Relaxed point defects in Bi2O2Te (I4/mmm)

Each is one defect in a periodic cell, named by the atoms that it adds and removes. Nearby atoms may have rearranged, and its site needn't be the most stable one. Unless it was free, the lattice is the bulk crystal's, which may come from another functional.

Mn in place of one Bi atom (Bi23MnO24Te12, charge +4, atomic moments summing to 3.8 μB), loosely relaxed in r2SCAN:
60
Lattice="7.9773 -7.9773 0 9.9716 1.9943 -6.3951 9.9716 1.9943 6.3951" pbc="T T T"
Bi 15.874 -3.928 -4.472
Bi 11.97 -0.02 -4.486
O 16.044 -5.968 -3.34
O 17.953 -4.054 -3.284
O 11.926 -1.959 -3.286
O 9.964 0.126 -3.28
O 11.868 2.018 -3.296
O 13.937 -3.999 -3.248
O 7.997 -1.954 -3.204
O 15.943 -2.012 -3.241
O 13.913 -0.001 -3.194
O 21.889 -4.007 -3.141
O 9.985 -3.948 -3.111
O 17.95 0.014 -3.147
O 15.936 1.981 -3.144
Mn 17.934 -5.953 -3.018
Bi 13.838 -5.993 -2.059
Bi 5.94 -2.053 -1.984
Bi 10.004 -1.966 -1.998
Bi 13.896 -1.977 -2.044
Bi 17.979 -1.991 -2.016
Bi 13.855 1.999 -1.958
Bi 9.984 -5.97 -1.894
Bi 21.967 -2 -1.923
Bi 17.935 1.987 -1.921
Te 16.26 -4.543 -0.119
Te 8.202 0.579 -0.125
Te 7.995 -7.916 -0.002
Te 19.766 -4.077 0.011
Te 23.782 -4.123 0.004
Te 12.105 -3.952 -0.023
Te 8.026 -3.684 0.016
Te 15.902 -0.317 -0.023
Te 19.869 -0.054 0.011
Te 4.133 0.049 0.003
Te 23.926 -0.028 0.008
Te 11.96 -0.003 0.058
Bi 10.014 -5.924 1.942
Bi 21.881 -1.985 1.946
Bi 5.953 -1.992 2.04
Bi 13.912 -1.967 2.039
Bi 13.908 1.986 2.028
Bi 17.884 1.975 1.953
Bi 13.931 -6.011 2.105
Bi 10.013 -1.986 2.074
Bi 17.997 -1.955 2.074
Bi 10.077 1.991 2.183
O 21.864 -3.976 3.147
O 9.986 -3.98 3.168
O 13.936 -0.036 3.223
O 15.936 1.979 3.195
O 15.962 -5.995 3.316
O 13.958 -4.02 3.255
O 17.982 -3.961 3.286
O 11.966 -2.019 3.306
O 15.969 -2.015 3.26
O 9.985 -0.026 3.301
O 12.03 1.985 3.393
Bi 15.958 -4.003 4.452
Bi 11.972 -0.039 4.528

Mn in place of one Bi atom (Bi23MnO24Te12, charge +2, atomic moments summing to 2.6 μB), loosely relaxed in r2SCAN:
60
Lattice="7.9773 -7.9773 0 9.9716 1.9943 -6.3951 9.9716 1.9943 6.3951" pbc="T T T"
Te 13.946 -2.004 -6.362
Bi 15.889 -3.921 -4.453
Bi 12.023 -0.049 -4.45
O 11.865 1.998 -3.251
O 11.965 -5.985 -3.166
O 16.059 -5.98 -3.242
O 17.951 -4.086 -3.214
O 13.966 -4.016 -3.17
O 21.921 -4.002 -3.165
O 7.99 -1.971 -3.201
O 11.943 -1.979 -3.217
O 15.964 -2.012 -3.214
O 19.932 -2.015 -3.208
O 6.003 0.013 -3.157
O 13.949 0.009 -3.173
O 9.971 0.107 -3.211
O 15.952 2 -3.184
O 9.963 -3.981 -3.119
O 17.953 -0.018 -3.131
Mn 17.951 -5.978 -2.956
Bi 9.959 -6.002 -1.954
Bi 14.006 -5.988 -1.953
Bi 17.944 -2.059 -1.961
Bi 5.976 -2.007 -1.952
Bi 13.962 -2.004 -1.984
Bi 21.941 -2 -1.965
Bi 9.976 -1.941 -1.952
Bi 13.917 1.976 -1.962
Bi 17.957 1.996 -1.963
Te 7.976 -3.958 0.021
Te 11.983 -3.964 -0.015
Te 15.952 -3.973 0.036
Te 23.905 -4.023 0.004
Te 4.018 0.024 0.017
Te 11.986 0.003 0.035
Te 15.928 -0.025 -0.02
Te 19.914 -0.027 0.018
Te 19.933 3.982 0.002
Te 19.924 -4.014 0.056
Te 8.002 0.025 0.07
Bi 17.948 -5.976 1.925
Bi 13.975 -5.985 2.012
Bi 10.025 -5.932 1.956
Bi 9.957 -1.979 2.012
Bi 13.959 -1.986 1.979
Bi 17.959 -1.995 2.023
Bi 21.885 -2.029 2.001
Bi 6.034 -1.943 1.981
Bi 13.942 2.015 2.025
Bi 17.897 1.96 1.959
O 15.96 -5.987 3.226
O 13.951 -3.996 3.2
O 17.949 -3.992 3.186
O 9.971 0.009 3.179
O 13.963 0.01 3.208
O 11.961 1.991 3.238
O 11.948 -2.009 3.253
O 15.969 -1.988 3.255
Bi 15.962 -4.009 4.405
Bi 11.953 -0.004 4.406

Mn in place of one Bi atom (Bi23MnO24Te12, atomic moments summing to 3.8 μB), relaxed in r2SCAN:
60
Lattice="7.9773 -7.9773 0 9.9716 1.9943 -6.3951 9.9716 1.9943 6.3951" pbc="T T T"
Te 13.953 -1.998 -6.358
Bi 15.881 -3.914 -4.453
Bi 12.026 -0.061 -4.447
O 11.87 1.998 -3.252
O 11.967 -5.985 -3.172
O 16.059 -5.978 -3.243
O 17.957 -4.082 -3.206
O 13.97 -4.013 -3.162
O 21.92 -4.005 -3.157
O 7.989 -1.968 -3.2
O 11.943 -1.976 -3.208
O 15.965 -2.019 -3.203
O 19.934 -2.015 -3.204
O 6.003 0.015 -3.152
O 13.94 0.008 -3.159
O 9.971 0.106 -3.204
O 15.95 2.001 -3.182
O 9.959 -3.978 -3.118
O 17.957 -0.02 -3.127
Mn 17.953 -5.977 -2.957
Bi 9.946 -6.013 -1.952
Bi 17.945 -2.056 -1.952
Bi 5.964 -2.02 -1.958
Bi 13.966 -2.004 -1.976
Bi 21.953 -1.989 -1.965
Bi 17.97 1.997 -1.953
Bi 13.988 -5.983 -1.942
Bi 9.977 -1.957 -1.945
Bi 13.93 1.968 -1.948
Te 7.965 -3.959 0.019
Te 11.967 -3.977 -0.031
Te 23.915 -4.01 0.009
Te 4.021 0.007 0.01
Te 15.941 -0.011 -0.027
Te 19.929 -0.018 0.019
Te 15.946 -3.981 0.064
Te 19.951 -3.982 0.108
Te 7.977 -0.008 0.107
Te 11.973 -0.004 0.073
Bi 17.947 -5.975 1.855
Bi 13.957 -1.981 1.948
Bi 13.987 -5.977 1.997
Bi 10.033 -5.923 1.963
Bi 9.966 -1.96 1.992
Bi 17.948 -2.006 2.003
Bi 21.863 -2.043 1.983
Bi 6.056 -1.921 1.967
Bi 13.928 2.01 2
Bi 17.887 1.957 1.968
O 15.949 -5.985 3.227
O 13.948 -3.992 3.193
O 17.944 -3.986 3.178
O 15.962 -1.989 3.247
O 9.975 0.004 3.175
O 13.964 0.006 3.196
O 11.969 1.99 3.233
O 11.955 -2.008 3.251
Bi 15.969 -4.019 4.41
Bi 11.946 0.005 4.411
Te 9.972 1.993 6.366

Mn in place of one Bi atom (Bi23MnO24Te12, charge -2, atomic moments summing to 4 μB), loosely relaxed in r2SCAN:
60
Lattice="7.9773 -7.9773 0 9.9716 1.9943 -6.3951 9.9716 1.9943 6.3951" pbc="T T T"
Te 9.965 1.987 -6.373
Bi 15.954 -3.993 -4.417
Bi 11.967 -0.002 -4.406
O 15.965 -5.972 -3.22
O 13.968 -3.996 -3.162
O 17.959 -4.004 -3.173
O 21.926 -4.003 -3.153
O 11.962 -1.983 -3.214
O 15.953 -2.01 -3.217
O 5.993 0.009 -3.162
O 9.976 0.013 -3.156
O 13.957 -0.013 -3.15
O 17.944 -0.02 -3.151
O 11.964 1.992 -3.222
O 9.969 -3.985 -3.147
Mn 9.97 1.993 -2.382
Bi 9.966 -5.979 -1.968
Bi 14.001 -5.98 -1.974
Bi 17.935 -2.052 -1.975
Bi 5.96 -1.996 -1.96
Bi 13.956 -2.014 -1.979
Bi 21.944 -1.986 -1.965
Bi 9.961 -1.932 -1.958
Bi 13.905 1.979 -1.972
Bi 17.94 2.003 -1.974
Te 7.95 -3.982 -0.002
Te 11.95 -3.992 -0.001
Te 15.968 -4.021 0.027
Te 19.975 -4.007 0.039
Te 23.949 -3.997 -0.018
Te 3.989 -0.013 -0.015
Te 7.976 -0.01 0.016
Te 11.96 0.016 0.029
Te 15.982 -0.003 0.033
Te 19.974 -0.005 0
Bi 17.95 -5.973 1.895
Bi 13.955 -1.981 1.939
Bi 9.962 -5.989 1.999
Bi 13.957 -5.97 1.98
Bi 6.015 -1.967 1.96
Bi 9.962 -1.98 1.985
Bi 17.94 -1.987 1.981
Bi 21.885 -2.008 1.967
Bi 13.948 2.006 1.971
Bi 17.953 2.011 1.991
O 9.959 0.005 3.144
O 15.953 -5.989 3.212
O 9.965 -3.997 3.174
O 13.952 -3.991 3.157
O 17.951 -3.986 3.155
O 21.945 -3.98 3.178
O 11.961 -2 3.226
O 15.956 -1.996 3.224
O 5.981 0.002 3.169
O 13.958 0.007 3.158
O 17.959 0.017 3.179
O 11.967 1.993 3.209
Bi 15.964 -3.996 4.421
Bi 11.954 0.011 4.423
Te 13.949 -1.99 6.368

Mn in place of one Bi atom (Bi23MnO24Te12, charge -1, atomic moments summing to 4.7 μB), loosely relaxed in r2SCAN:
60
Lattice="7.9773 -7.9773 0 9.9716 1.9943 -6.3951 9.9716 1.9943 6.3951" pbc="T T T"
Te 17.951 -5.98 -6.391
Bi 15.959 -3.983 -4.407
Bi 11.95 0.024 -4.401
O 15.966 -5.968 -3.212
O 9.974 -3.98 -3.153
O 13.959 -3.994 -3.169
O 17.953 -4.004 -3.179
O 21.926 -4.003 -3.159
O 7.988 -1.977 -3.213
O 11.96 -1.981 -3.216
O 15.948 -2.011 -3.21
O 5.994 0.011 -3.159
O 9.968 0.019 -3.164
O 13.952 -0.009 -3.162
O 17.944 -0.019 -3.157
O 11.956 1.992 -3.217
Mn 17.946 -5.981 -2.379
Bi 9.961 -5.997 -1.986
Bi 14.004 -5.986 -1.975
Bi 17.95 -2.06 -1.972
Bi 5.955 -2.017 -1.966
Bi 13.958 -2.003 -1.988
Bi 21.956 -1.997 -1.965
Bi 9.96 -1.944 -1.968
Bi 13.914 1.978 -1.973
Bi 17.952 1.989 -1.985
Te 7.969 -3.977 0.006
Te 11.979 -3.994 0.027
Te 15.965 -4.017 0.025
Te 19.941 -3.998 0.013
Te 23.926 -3.983 -0.024
Te 4.008 -0.01 -0.004
Te 7.992 0.013 0.023
Te 11.968 0.008 0.032
Te 15.954 -0.005 0.027
Te 19.95 -0.004 -0.012
Bi 17.943 -5.973 1.889
Bi 13.951 -1.983 1.93
Bi 9.96 -5.984 1.998
Bi 13.952 -5.971 1.976
Bi 6.015 -1.957 1.969
Bi 9.968 -1.993 1.979
Bi 17.937 -1.979 1.984
Bi 21.896 -1.999 1.984
Bi 13.954 2.008 1.982
Bi 17.956 2.02 2.001
O 15.948 -5.991 3.214
O 9.963 -4.003 3.186
O 13.958 -3.995 3.169
O 17.953 -3.983 3.164
O 21.94 -3.977 3.184
O 11.96 -2.003 3.228
O 15.962 -1.996 3.226
O 5.978 -0.007 3.181
O 9.966 0 3.16
O 13.96 0.007 3.168
O 11.976 1.995 3.218
Bi 15.951 -4.008 4.407
Bi 11.957 -0.012 4.407
Te 13.958 -2.006 6.352

Mn in place of one Bi atom (Bi23MnO24Te12, charge +3, atomic moments summing to 4.4 μB), loosely relaxed in r2SCAN:
60
Lattice="7.9773 -7.9773 0 9.9716 1.9943 -6.3951 9.9716 1.9943 6.3951" pbc="T T T"
Bi 15.861 -3.925 -4.463
Bi 11.976 -0.022 -4.479
O 16.045 -5.972 -3.327
O 17.948 -4.062 -3.26
O 11.926 -1.954 -3.273
O 9.967 0.128 -3.264
O 11.866 2.016 -3.263
O 13.937 -4 -3.24
O 7.998 -1.961 -3.203
O 15.949 -2.01 -3.222
O 13.921 0 -3.173
O 21.883 -4.011 -3.125
O 9.983 -3.948 -3.111
O 17.952 0 -3.131
O 15.942 1.982 -3.132
Mn 17.932 -5.957 -2.995
Bi 13.847 -5.988 -2.049
Bi 5.938 -2.051 -1.988
Bi 10.005 -1.972 -1.979
Bi 13.882 -1.978 -2.024
Bi 17.973 -2.007 -1.992
Bi 9.979 -5.986 -1.909
Bi 21.964 -2.006 -1.917
Bi 13.868 2.012 -1.937
Bi 17.952 2.002 -1.932
Te 16.103 -4.531 -0.104
Te 8.125 0.526 -0.106
Te 8.005 -7.903 -0.004
Te 23.86 -4.119 -0.007
Te 4.009 -3.997 0.001
Te 12.041 -3.955 -0.035
Te 8.016 -3.683 0.018
Te 15.942 -0.338 -0.022
Te 4.088 0.037 -0.003
Te 19.901 -0.026 0.021
Te 19.884 -4.022 0.055
Te 12.006 -0.044 0.078
Bi 21.849 -2.002 1.926
Bi 10.016 -5.93 1.954
Bi 13.893 -1.948 1.999
Bi 13.91 2.004 2.001
Bi 17.886 1.972 1.952
Bi 13.942 -6.004 2.088
Bi 5.962 -1.99 2.054
Bi 10.012 -1.992 2.069
Bi 17.988 -1.953 2.064
Bi 10.084 2.001 2.101
O 21.863 -3.976 3.145
O 9.991 -3.983 3.184
O 13.954 -4.023 3.248
O 13.942 -0.031 3.207
O 15.941 1.983 3.188
O 15.969 -5.995 3.286
O 17.976 -3.975 3.255
O 11.966 -2.021 3.305
O 15.974 -2.01 3.254
O 9.992 -0.011 3.271
O 12.026 1.983 3.354
Bi 15.953 -4.007 4.43
Bi 11.972 -0.027 4.506
